Relaxed crystal structures

Zn2GeTe4 (I-42m), relaxed in r2SCAN+rVV10:
{"group": "I-42m", "cell": {"a": 6.059, "c": 11.523}, "sites": [["Zn", "4d", 0, 0.5, 0.25], ["Ge", "2a", 0, 0, 0], ["Te", "8i", 0.2398, 0.2398, 0.3828]]}

ZnTe (F-43m), relaxed in r2SCAN+rVV10:
{"group": "F-43m", "cell": {"a": 6.082}, "sites": [["Zn", "4a", 0, 0, 0], ["Te", "4c", 0.25, 0.25, 0.25]]}

ZnAl2Te4 (I-4), relaxed in r2SCAN+rVV10:
{"group": "I-4", "cell": {"a": 5.998, "c": 11.833}, "sites": [["Zn", "2a", 0, 0, 0], ["Al", "2b", 0, 0, 0.5], ["Al", "2c", 0, 0.5, 0.25], ["Te", "8g", 0.2651, 0.2382, 0.1327]]}

ZnTe (P63mc), relaxed in r2SCAN+rVV10:
{"group": "P6_3mc", "cell": {"a": 4.288, "c": 7.066}, "sites": [["Zn", "2b", "1/3", "2/3", 0], ["Te", "2b", "1/3", "2/3", 0.3732]]}

ZnAl2Te4 (Pc), relaxed in r2SCAN+rVV10:
{"group": "Pn", "cell": {"a": 8.455, "b": 7.27, "c": 6.954, "beta": 89.86}, "sites": [["Zn", "2a", 0.25, 0.6626, 0], ["Al", "2a", 0.499, 0.1745, -0.0018], ["Al", "2a", 0.7475, 0.6674, -0.0007], ["Te", "2a", 0, 0.1624, 0.3543], ["Te", "2a", 0.4982, 0.1539, 0.3769], ["Te", "2a", 0.2636, 0.6744, 0.3815], ["Te", "2a", 0.7335, 0.6806, 0.3784]]}

ZnTe (Pm-3n), relaxed in r2SCAN+rVV10:
{"group": "Pm-3n", "cell": {"a": 7.514}, "sites": [["Zn", "6c", 0.25, 0, 0.5], ["Te", "6d", 0.25, 0.5, 0]]}

ZnGa2Te4 (I-4), relaxed in r2SCAN+rVV10:
{"group": "I-4", "cell": {"a": 5.968, "c": 11.821}, "sites": [["Zn", "2a", 0, 0, 0], ["Ga", "2b", 0, 0, 0.5], ["Ga", "2c", 0, 0.5, 0.25], ["Te", "8g", 0.2674, 0.2353, 0.1335]]}

ZnAl2Te4 (I-42m), relaxed in r2SCAN+rVV10:
{"group": "I-42m", "cell": {"a": 5.913, "c": 12.124}, "sites": [["Zn", "2a", 0, 0, 0], ["Al", "4d", 0, 0.5, 0.25], ["Te", "8i", 0.2661, 0.2661, 0.1178]]}

ZnAl2Te4 (P21/m), relaxed in r2SCAN+rVV10:
{"group": "P2_1/m", "cell": {"a": 7.355, "b": 8.395, "c": 7.046, "beta": 92.07}, "sites": [["Zn", "2e", 0.1974, 0.25, 0.1423], ["Al", "4f", 0.3194, -0.0016, 0.6387], ["Te", "4f", 0.3311, -0.0193, 0.266], ["Te", "2e", 0.1435, 0.25, 0.7611], ["Te", "2e", 0.8328, 0.25, 0.2074]]}
